Relaxed structures from a DFT study of these cases:
- the added Co atom (originally bonded to 3 Co) carrying 1 PF3 on Co(0001) with an adatom
- the reaction Co(PF3)* + PF3(g) → Co(PF3)2* at the added Co atom (originally bonded to 3 Co) on Co(0001) with an adatom
- the added Co atom (originally bonded to 3 Co) carrying 2 PF3 on Co(0001) with an adatom
- the reaction Co(PF3)2* → Co(PF3)2(g) at the added Co atom (originally bonded to 3 Co) on Co(0001) with an adatom
- the reaction Co* + 2 PF3(g) → Co(PF3)2(g) at the added Co atom (originally bonded to 3 Co) on Co(0001) with an adatom
- the etch reaction Co(s) + 2 PF3(g) → Co(PF3)2(g) of bulk Co (P63/mmc)

They can include metastable forms and reference structures, such as a clean host or a free molecule. Learned potentials proposed many of the starting structures, and made any amorphous part.

A slab (76 Co, 6 F and 2 P atoms, net moment 132.9 μB), relaxed in r2SCAN+rVV10 with the first 25 atoms held:
84
Lattice="12.3167 0 0 6.1583 10.6666 0 0 0 25" pbc="T T F"
Co 0 0 6
Co 2.463 0 6
Co 4.927 0 6
Co 7.39 0 6
Co 9.853 0 6
Co 1.232 2.133 6
Co 3.695 2.133 6
Co 6.158 2.133 6
Co 8.622 2.133 6
Co 11.085 2.133 6
Co 2.463 4.267 6
Co 4.927 4.267 6
Co 7.39 4.267 6
Co 9.853 4.267 6
Co 12.317 4.267 6
Co 3.695 6.4 6
Co 6.158 6.4 6
Co 8.622 6.4 6
Co 11.085 6.4 6
Co 13.548 6.4 6
Co 4.927 8.533 6
Co 7.39 8.533 6
Co 9.853 8.533 6
Co 12.317 8.533 6
Co 14.78 8.533 6
Co 8.595 3.543 7.941
Co 13.519 3.574 7.918
Co 4.91 5.713 7.949
Co 11.075 7.854 7.927
Co 7.361 9.953 7.95
Co 9.839 9.981 7.948
Co 14.774 9.955 7.94
Co 2.438 1.448 7.957
Co 4.877 1.45 7.957
Co 7.376 1.435 7.959
Co 9.82 1.442 7.973
Co 12.288 1.447 7.961
Co 3.66 3.564 7.955
Co 6.135 3.551 7.951
Co 11.065 3.561 7.954
Co 7.391 5.694 7.957
Co 9.845 5.69 7.963
Co 12.299 5.705 7.957
Co 14.741 5.703 7.963
Co 6.127 7.837 7.952
Co 8.614 7.814 7.959
Co 13.511 7.835 7.976
Co 16.011 7.837 7.96
Co 17.229 9.944 7.959
Co 12.291 9.965 7.961
Co 4.955 0.002 9.929
Co 9.872 0.001 9.924
Co 12.302 0.015 9.915
Co 1.261 2.116 9.92
Co 6.176 2.109 9.926
Co 7.401 4.25 9.9
Co 9.833 4.242 9.924
Co 2.492 4.251 9.918
Co 4.935 4.267 9.897
Co 6.169 6.41 9.906
Co 15.991 6.404 9.916
Co 11.098 6.452 9.899
Co 7.385 8.527 9.906
Co 9.87 8.54 9.894
Co 14.785 8.508 9.928
Co 8.628 10.663 9.899
Co 13.567 10.658 9.92
Co 3.725 2.118 9.952
Co 8.631 2.123 9.965
Co 11.078 2.145 9.991
Co 12.378 4.227 9.95
Co 13.527 6.392 10.01
Co 4.937 8.527 9.962
Co 12.339 8.536 9.958
Co 8.639 6.389 10.104
Co 11.192 4.987 11.753
P 8.418 6.528 12.112
F 7.242 5.863 12.905
F 8.413 7.888 12.89
F 9.585 5.862 13.042
F 14.063 4.773 13.118
F 12.884 2.724 13.231
P 12.594 4.254 13.182
F 12.36 4.479 14.712

A slab (76 Co, 6 F and 2 P atoms, net moment 132.5 μB), relaxed in r2SCAN+rVV10 with the first 25 atoms held:
84
Lattice="12.3167 0 0 6.1583 10.6666 0 0 0 25" pbc="T T F"
Co 0 0 6
Co 2.463 0 6
Co 4.927 0 6
Co 7.39 0 6
Co 9.853 0 6
Co 1.232 2.133 6
Co 3.695 2.133 6
Co 6.158 2.133 6
Co 8.622 2.133 6
Co 11.085 2.133 6
Co 2.463 4.267 6
Co 4.927 4.267 6
Co 7.39 4.267 6
Co 9.853 4.267 6
Co 12.317 4.267 6
Co 3.695 6.4 6
Co 6.158 6.4 6
Co 8.622 6.4 6
Co 11.085 6.4 6
Co 13.548 6.4 6
Co 4.927 8.533 6
Co 7.39 8.533 6
Co 9.853 8.533 6
Co 12.317 8.533 6
Co 14.78 8.533 6
Co 8.591 3.547 7.93
Co 13.559 3.535 7.899
Co 4.925 5.664 7.94
Co 9.846 5.692 7.947
Co 8.592 7.811 7.942
Co 13.562 7.787 7.949
Co 16 7.805 7.946
Co 7.358 9.94 7.949
Co 17.238 9.968 7.935
Co 2.484 1.393 7.953
Co 4.931 1.366 7.962
Co 7.391 1.423 7.95
Co 9.874 1.434 7.979
Co 12.296 1.434 7.966
Co 3.7 3.501 7.963
Co 6.163 3.54 7.959
Co 11.091 3.546 7.958
Co 7.379 5.651 7.962
Co 12.32 5.691 7.962
Co 14.772 5.66 7.962
Co 6.113 7.813 7.956
Co 11.073 7.785 7.988
Co 9.849 9.929 7.958
Co 12.312 9.909 7.954
Co 14.795 9.949 7.952
Co 2.451 0.009 9.901
Co 4.923 0.015 9.928
Co 7.389 0.011 9.903
Co 9.857 0.031 9.923
Co 12.296 0.041 9.916
Co 1.249 2.126 9.921
Co 3.716 2.141 9.945
Co 6.147 2.146 9.93
Co 8.63 2.145 9.944
Co 2.486 4.288 9.928
Co 4.941 4.277 9.919
Co 9.781 4.253 9.879
Co 12.405 4.253 9.859
Co 3.7 6.408 9.901
Co 6.179 6.417 9.932
Co 8.617 6.378 9.912
Co 7.385 8.533 9.894
Co 9.858 8.532 9.903
Co 12.332 8.539 9.903
Co 14.775 8.524 9.903
Co 17.236 8.567 9.907
Co 7.379 4.271 9.975
Co 13.54 6.4 9.987
Co 11.083 2.203 10.071
Co 11.076 6.342 10.213
Co 11.127 4.219 11.77
P 10.98 7.002 12.129
F 9.95 8.062 12.67
F 12.223 7.55 12.91
F 13.306 2.267 13.028
P 11.844 2.794 13.176
F 10.593 5.893 13.249
F 11.123 1.422 13.349
F 11.916 3.191 14.687

A slab (76 Co, 6 F and 2 P atoms, net moment 132.3 μB), relaxed in r2SCAN+rVV10 with the first 25 atoms held:
84
Lattice="12.3167 0 0 6.1583 10.6666 0 0 0 25" pbc="T T F"
Co 0 0 6
Co 2.463 0 6
Co 4.927 0 6
Co 7.39 0 6
Co 9.853 0 6
Co 1.232 2.133 6
Co 3.695 2.133 6
Co 6.158 2.133 6
Co 8.622 2.133 6
Co 11.085 2.133 6
Co 2.463 4.267 6
Co 4.927 4.267 6
Co 7.39 4.267 6
Co 9.853 4.267 6
Co 12.317 4.267 6
Co 3.695 6.4 6
Co 6.158 6.4 6
Co 8.622 6.4 6
Co 11.085 6.4 6
Co 13.548 6.4 6
Co 4.927 8.533 6
Co 7.39 8.533 6
Co 9.853 8.533 6
Co 12.317 8.533 6
Co 14.78 8.533 6
Co 7.398 1.395 7.945
Co 9.846 1.388 7.948
Co 6.172 3.547 7.942
Co 11.094 3.554 7.944
Co 7.393 5.675 7.914
Co 12.327 5.66 7.899
Co 14.78 5.667 7.949
Co 8.638 7.833 7.944
Co 11.057 7.845 7.917
Co 16.01 7.81 7.932
Co 7.386 9.931 7.935
Co 12.301 9.953 7.939
Co 2.437 1.417 7.954
Co 4.937 1.421 7.953
Co 12.289 1.394 7.95
Co 3.702 3.521 7.955
Co 8.654 3.544 7.96
Co 13.564 3.564 7.952
Co 4.953 5.653 7.961
Co 9.878 5.694 8.002
Co 6.166 7.79 7.968
Co 13.528 7.801 7.96
Co 9.843 9.938 7.974
Co 14.784 9.934 7.953
Co 17.21 9.933 7.953
Co 0.001 0.002 9.909
Co 4.883 -0.001 9.936
Co 7.39 0.015 9.926
Co 3.671 2.116 9.92
Co 6.145 2.14 9.904
Co 8.611 2.138 9.918
Co 11.046 2.19 9.919
Co 13.504 2.163 9.897
Co 2.454 4.25 9.927
Co 4.885 4.27 9.93
Co 7.355 4.276 9.9
Co 3.711 6.408 9.905
Co 6.119 6.434 9.949
Co 13.611 6.418 9.913
Co 11.253 6.485 9.894
Co 12.322 8.596 9.926
Co 14.795 8.577 9.914
Co 17.251 8.57 9.931
Co 8.635 10.643 9.921
Co 9.865 0.053 9.958
Co 12.273 4.309 9.963
Co 8.542 6.411 9.959
Co 7.395 8.538 9.956
Co 9.821 4.316 10.058
Co 9.853 8.452 10.06
Co 10.001 6.061 11.733
F 7.447 4.331 12.705
F 11.857 8.394 12.931
P 11.404 6.897 13.037
P 8.658 5.26 13.091
F 12.82 6.246 13.159
F 7.854 6.253 13.988
F 9.229 4.348 14.224
F 11.069 6.922 14.567

A slab (76 Co, 6 F and 2 P atoms, net moment 132.3 μB), relaxed in r2SCAN+rVV10 with the first 25 atoms held:
84
Lattice="12.3167 0 0 6.1583 10.6666 0 0 0 25" pbc="T T F"
Co 0 0 6
Co 2.463 0 6
Co 4.927 0 6
Co 7.39 0 6
Co 9.853 0 6
Co 1.232 2.133 6
Co 3.695 2.133 6
Co 6.158 2.133 6
Co 8.622 2.133 6
Co 11.085 2.133 6
Co 2.463 4.267 6
Co 4.927 4.267 6
Co 7.39 4.267 6
Co 9.853 4.267 6
Co 12.317 4.267 6
Co 3.695 6.4 6
Co 6.158 6.4 6
Co 8.622 6.4 6
Co 11.085 6.4 6
Co 13.548 6.4 6
Co 4.927 8.533 6
Co 7.39 8.533 6
Co 9.853 8.533 6
Co 12.317 8.533 6
Co 14.78 8.533 6
Co 2.488 1.426 7.94
Co 7.399 1.411 7.931
Co 12.337 1.431 7.938
Co 3.693 3.574 7.949
Co 8.635 3.558 7.93
Co 4.909 5.683 7.948
Co 9.838 5.691 7.946
Co 12.316 5.682 7.946
Co 14.763 5.702 7.934
Co 6.167 7.8 7.938
Co 8.616 7.78 7.917
Co 17.252 9.941 7.936
Co 9.889 9.983 7.915
Co 12.312 9.969 7.945
Co 4.944 1.418 7.967
Co 9.892 1.404 7.95
Co 6.177 3.546 7.96
Co 11.107 3.568 7.963
Co 13.535 3.575 7.955
Co 7.403 5.68 7.97
Co 11.067 7.834 7.998
Co 13.556 7.833 7.954
Co 15.994 7.83 7.955
Co 7.414 9.945 7.951
Co 14.787 9.936 7.959
Co 2.433 0.047 9.909
Co 9.811 0.003 9.928
Co 12.278 0.02 9.887
Co 3.73 2.125 9.917
Co 6.137 2.095 9.939
Co 8.601 2.144 9.889
Co 11.062 2.158 9.928
Co 13.537 2.153 9.902
Co 4.968 4.242 9.917
Co 2.471 4.253 9.9
Co 7.41 4.302 9.939
Co 9.867 4.294 9.929
Co 3.705 6.396 9.901
Co 6.181 6.373 9.917
Co 13.566 6.385 9.911
Co 7.338 8.532 9.908
Co 17.218 8.529 9.899
Co 9.697 8.628 9.89
Co 13.524 10.631 9.925
Co 12.314 4.245 9.97
Co 8.679 6.446 10.04
Co 11.115 6.366 10.001
Co 12.345 8.516 10.014
Co 14.79 8.539 9.969
Co 11.068 10.595 10.032
Co 10.801 7.933 11.732
F 13.487 6.44 12.732
F 7.87 8.305 12.957
P 9.37 8.752 13.021
P 12.088 7.061 13.099
F 9.14 10.299 13.069
F 11.552 5.846 13.921
F 12.589 7.934 14.294
F 9.554 8.541 14.562

A molecule (1 Co, 6 F and 2 P atoms, net moment 1 μB), relaxed in r2SCAN+rVV10:
9
pbc="F F F"
Co -0.651 -0.474 0.075
P -0.573 0.833 1.661
F -1.754 1.811 1.993
F 0.557 1.915 1.631
F -0.298 0.308 3.112
P 0.364 -0.978 -1.641
F 1.095 -2.361 -1.752
F 1.586 -0.082 -2.029
F -0.325 -0.972 -3.051

A molecule (1 Co, 6 F and 2 P atoms, net moment 3 μB), relaxed in r2SCAN+rVV10:
9
pbc="F F F"
Co 0.739 0.78 -1.206
P 0.262 1.348 0.806
F -1.236 1.406 1.25
F 0.663 2.777 1.299
F 0.872 0.556 2.009
P -0.101 -1.187 -1.057
F 0.479 -2.213 -0.029
F -0.05 -2.126 -2.308
F -1.629 -1.343 -0.764
